Relaxed structures: P4/nmm SmSF(001) on P4/nmm LaSF(001)

1 cell of SmSF(001) on 1 of LaSF(001), with [010] along [100]; the film is strained by +4.5% and +4.5% in the plane and −3.8% along its normal. The learned potential PET-MAD placed the film on the substrate, for up to three pairs of terminations. DFT then relaxed up to 6 Å on each side of the interface, with the rest of the substrate held and the rest of the film rigid, and the same atoms of each slab alone.

The interface (12 F, 6 La, 12 S and 6 Sm atoms), relaxed in r2SCAN+rVV10:
36
Lattice="4.0386 0 0 0 4.0386 0 0 0 51.84" pbc="T T F"
S 2.022 0.001 6.757
La 0.004 2.014 7.653
F 2.022 2.016 9.268
F 0.006 4.034 9.27
La 2.022 4.037 10.874
S 0 2.019 11.698
S 2.019 0 13.803
La 0 2.019 14.625
F 0 0 16.217
F 2.019 2.019 16.217
La 2.019 0 17.808
S 0 2.019 18.63
S 2.019 0 20.736
La 0 2.019 21.557
F 2.019 2.018 23.149
F 4.038 4.037 23.15
La 2.018 4.037 24.739
S 4.037 2.017 25.576
S 2.017 4.035 27.634
Sm 4.036 2.016 28.404
F 2.016 2.015 29.891
F 4.037 4.034 29.891
Sm 2.017 4.034 31.369
S 4.036 2.014 32.169
S 2.017 4.032 34.155
Sm 4.037 2.013 34.958
F 2.018 2.013 36.459
F 4.037 4.033 36.458
Sm 2.018 4.033 37.959
S 4.036 2.014 38.762
S 2.017 4.032 40.749
Sm 4.03 2.012 41.5
F 2.015 2.016 42.932
F 4.033 4.037 42.932
Sm 2.011 4.034 44.345
S 4.026 2.023 45.218

The strained slab of P4/nmm SmSF(001) alone (6 F, 6 S and 6 Sm atoms), relaxed in r2SCAN+rVV10:
18
Lattice="4.0386 0 0 0 4.0386 0 0 0 30.72" pbc="T T F"
S 2.015 4.024 6.437
Sm 4.03 2.005 7.323
F 2.013 2.005 8.805
F 4.033 4.023 8.804
Sm 2.012 4.022 10.272
S 4.031 2.004 11.074
S 2.012 4.022 13.06
Sm 4.032 2.003 13.863
F 2.013 2.003 15.364
F 4.032 4.023 15.363
Sm 2.012 4.023 16.864
S 4.031 2.004 17.667
S 2.012 4.022 19.654
Sm 4.025 2.002 20.405
F 2.01 2.006 21.837
F 4.028 4.027 21.837
Sm 2.006 4.024 23.25
S 4.021 2.014 24.123
